Crystal record: BaAuIn2Si (I4mm)

The starting structure is a guess, made by putting other elements into another crystal's structure, and relaxing or resizing it with learned potentials.

How was it computed?
We optimised the atoms and lattice with plane-wave r2SCAN in our DFT code, keeping the symmetry. For comparison we relaxed it with the hybrid HSE06 (our DFT code).

Computing times, on virtual CPUs of a shared AMD EPYC server
Method | k-points | One run
r2SCAN (our DFT code) | 8×8×8 | 73 s on 1 CPU
MS-PBEl (VASP) | 8×8×8 | not given
MS2 (GPAW) | 8×8×8 | not given
HSE06 (our DFT code) | 7×7×7 | 68 s on 4 CPUs
HSEsol (our DFT code) | 7×7×7 | 59 s on 4 CPUs
One run is the wall time to compute the 5-atom cell from scratch, at fixed geometry with those k-points, plus any analysis of its bands, orbitals and charges, which differs between methods.

The plasma energy is the unscreened one, from the bands' slopes on the Fermi surface, which was sampled on a fine grid of its own, and not on the k-mesh. It is not the plasmon's energy, which is shifted by transitions between bands. Among metals that have been measured, Drude fits to optical data mostly come within 10% of such values for simple and noble metals. They are up to about 40% lower for transition metals and their compounds, and lower still for strongly correlated ones. The mean over directions is a root mean square, and can be far from the value in any one direction: here the values in the basal plane and along c differ by a factor of up to 2.0. Spin-orbit coupling can matter with Au: in tests on metals with 5d elements, it lowered the plasma energy by 5% typically and 17% at most. The resistivity is only the part that phonons cause in a perfect, ordered crystal, by the Boltzmann equation with harmonic phonons and no thermal expansion. In tests, half of 74 compounds measured 1.1 to 2 times r2SCAN's value, or 1.2 to 2.1 times PBEsol's, in part from their defects. A quarter measured more, carbides often several times as much, and a few about a third less than was computed. Spin-orbit coupling is left out, and can matter with Au: in tests with Ta, W, Re, Ir and Pt, leaving it out put the resistivity 4 to 36% low. The mean over directions is the inverse of the mean conductivity, and is near a polycrystal's value. HSE06 tends to make a metal's bands too wide and its moments too large, so a GGA is often nearer to measurement.

Where are the atoms?
The crystal is tetragonal, I4mm (No. 107), with a = 4.661 Å, c = 11.618 Å. Its sites are Si 2a (0, 0, 0.4038); In 4b (0, 1/2, 0.2550); Ba 2a (0, 0, 0.0015); Au 2a (0, 0, 0.6161).

What is known of its stability?
At 0 K, r2SCAN finds no imaginary vibration in a supercell of 135 atoms.

What does the calculation predict?
Formation energy (eV/atom): r2SCAN gives −0.541, HSE06 gives −0.492
Volume per atom (Å³): r2SCAN gives 25.24, HSE06 gives 25.20
Resistivity from phonons at 300 K (mean over directions), in μΩ cm: r2SCAN gives 22.1
Drude plasma energy (mean over directions), in eV: r2SCAN gives 4.32

It has no band gap in r2SCAN. It has none in HSE06 or HSEsol either.